Relaxed point defects in N5Ti4V2In2 (P-3m1)

Each is one defect in a periodic cell, named by the atoms that it adds and removes. Nearby atoms may have rearranged, and its site needn't be the most stable one. Unless it was free, the lattice is the bulk crystal's, which may come from another functional.

One In vacancy (In23N60Ti48V24, net moment 0.2 μB), relaxed in r2SCAN:
155
Lattice="9.0243 -5.2197 0.0006 -18.0486 0 0 0 0.0021 -19.2765" pbc="T T T"
N -10.528 -2.607 -19.274
N -7.52 -2.607 -19.274
N -4.511 -2.607 -19.274
N -1.504 -2.608 -19.274
N 1.504 -2.608 -19.274
N 4.511 -2.607 -19.274
N -15.04 0.002 -19.274
N -12.032 0.002 -19.274
N -9.024 0.001 -19.274
N -6.016 0.002 -19.274
N -3.009 0.002 -19.274
N 0 0.002 -19.274
Ti -9.024 -3.486 -18.1
Ti -6.013 -3.482 -18.101
Ti -3.007 -3.483 -18.099
Ti 0 -3.487 -18.101
Ti 3.007 -3.483 -18.099
Ti 6.013 -3.482 -18.101
Ti -13.538 -0.873 -18.098
Ti -10.529 -0.876 -18.098
Ti -7.52 -0.876 -18.098
Ti -4.511 -0.873 -18.098
Ti -1.502 -0.873 -18.1
Ti 1.502 -0.873 -18.1
N -10.529 -4.346 -16.829
N -7.52 -4.346 -16.829
N -4.51 -4.347 -16.828
N -1.505 -4.349 -16.828
N 1.505 -4.349 -16.828
N 4.51 -4.347 -16.828
N -12.033 -1.735 -16.827
N -9.024 -1.735 -16.827
N -6.016 -1.735 -16.827
N -3.01 -1.739 -16.828
N 0 -1.738 -16.831
N 3.01 -1.739 -16.828
Ti -3.009 -5.215 -15.587
Ti 0 -5.206 -15.583
Ti 3.009 -5.215 -15.587
Ti 9.024 -5.217 -15.581
Ti -10.526 -2.604 -15.592
Ti -7.523 -2.604 -15.592
Ti -4.52 -2.612 -15.585
Ti -1.508 -2.605 -15.592
Ti 1.508 -2.605 -15.592
Ti 4.52 -2.612 -15.585
Ti -15.041 -0.002 -15.591
Ti -3.008 -0.002 -15.591
N -9.024 -3.48 -14.392
N -6.024 -3.485 -14.385
N -3.009 -3.479 -14.385
N 0 -3.481 -14.385
N 3.009 -3.479 -14.385
N 6.024 -3.485 -14.385
N -13.54 -0.875 -14.387
N -10.525 -0.875 -14.387
N -7.524 -0.875 -14.387
N -4.509 -0.875 -14.387
N -1.507 -0.875 -14.39
N 1.507 -0.875 -14.39
V -1.508 -4.353 -13.363
V 1.508 -4.353 -13.363
V -7.509 -4.341 -13.396
V -4.508 -4.345 -13.36
V 4.508 -4.345 -13.36
V 7.509 -4.341 -13.396
V -9.024 -1.752 -13.353
V 0 -1.753 -13.401
V -15.05 -1.73 -13.36
V -12.037 -1.727 -13.36
V -6.012 -1.727 -13.36
V -2.999 -1.73 -13.36
In -10.468 -2.736 -11.076
In -7.58 -2.736 -11.076
In -4.506 -2.612 -11.065
In 4.506 -2.612 -11.065
In -1.433 -2.502 -11.084
In 1.433 -2.502 -11.084
In -15.174 -0.002 -11.08
In -12.033 -0.004 -11.061
In -9.024 -0.011 -11.065
In -6.015 -0.004 -11.061
In -2.875 -0.002 -11.08
In -9.024 -5.212 -8.155
In -6.032 -5.208 -8.241
In -3.007 -5.212 -8.23
In 0 -5.214 -8.232
In 3.007 -5.212 -8.23
In 6.032 -5.208 -8.241
In -13.539 -2.6 -8.231
In -10.522 -2.619 -8.236
In -7.527 -2.619 -8.236
In -4.51 -2.6 -8.231
In -1.491 -2.584 -8.244
In 1.491 -2.584 -8.244
V -9.024 -3.487 -5.884
V -6.019 -3.487 -5.919
V -3.008 -3.479 -5.923
V 0 -3.477 -5.92
V 3.008 -3.479 -5.923
V 6.019 -3.487 -5.919
V -13.543 -0.876 -5.919
V -10.526 -0.878 -5.921
V -7.523 -0.878 -5.921
V -4.506 -0.876 -5.919
V -1.502 -0.868 -5.891
V 1.502 -0.868 -5.891
N -10.529 -4.343 -4.868
N -7.519 -4.343 -4.868
N -4.512 -4.343 -4.889
N -1.503 -4.343 -4.889
N 1.503 -4.343 -4.889
N 4.512 -4.343 -4.889
N -15.037 -1.736 -4.878
N -12.034 -1.735 -4.889
N -9.024 -1.728 -4.879
N -6.014 -1.735 -4.889
N -3.011 -1.736 -4.878
N 0 -1.733 -4.87
Ti -6.014 -5.216 -3.68
Ti 6.014 -5.216 -3.68
Ti -10.531 -2.607 -3.68
Ti -7.518 -2.607 -3.68
Ti -4.511 -2.609 -3.685
Ti -1.505 -2.612 -3.682
Ti 1.505 -2.612 -3.682
Ti 4.511 -2.609 -3.685
Ti -12.033 0.001 -3.688
Ti -9.024 0 -3.688
Ti -6.016 0.001 -3.688
Ti 0 0 -3.669
N -9.024 -3.479 -2.443
N -6.016 -3.48 -2.447
N -3.009 -3.482 -2.449
N 0 -3.482 -2.448
N 3.009 -3.482 -2.449
N 6.016 -3.48 -2.447
N -13.535 -0.871 -2.45
N -10.529 -0.869 -2.45
N -7.52 -0.869 -2.45
N -4.514 -0.871 -2.45
N -1.506 -0.872 -2.444
N 1.506 -0.872 -2.444
Ti -10.53 -4.343 -1.169
Ti -7.519 -4.343 -1.169
Ti -4.512 -4.344 -1.175
Ti -1.504 -4.345 -1.176
Ti 1.504 -4.345 -1.176
Ti 4.512 -4.344 -1.175
Ti -15.038 -1.736 -1.174
Ti -12.033 -1.735 -1.175
Ti -9.024 -1.732 -1.174
Ti -6.016 -1.735 -1.175
Ti -3.01 -1.736 -1.174
Ti 0 -1.737 -1.17
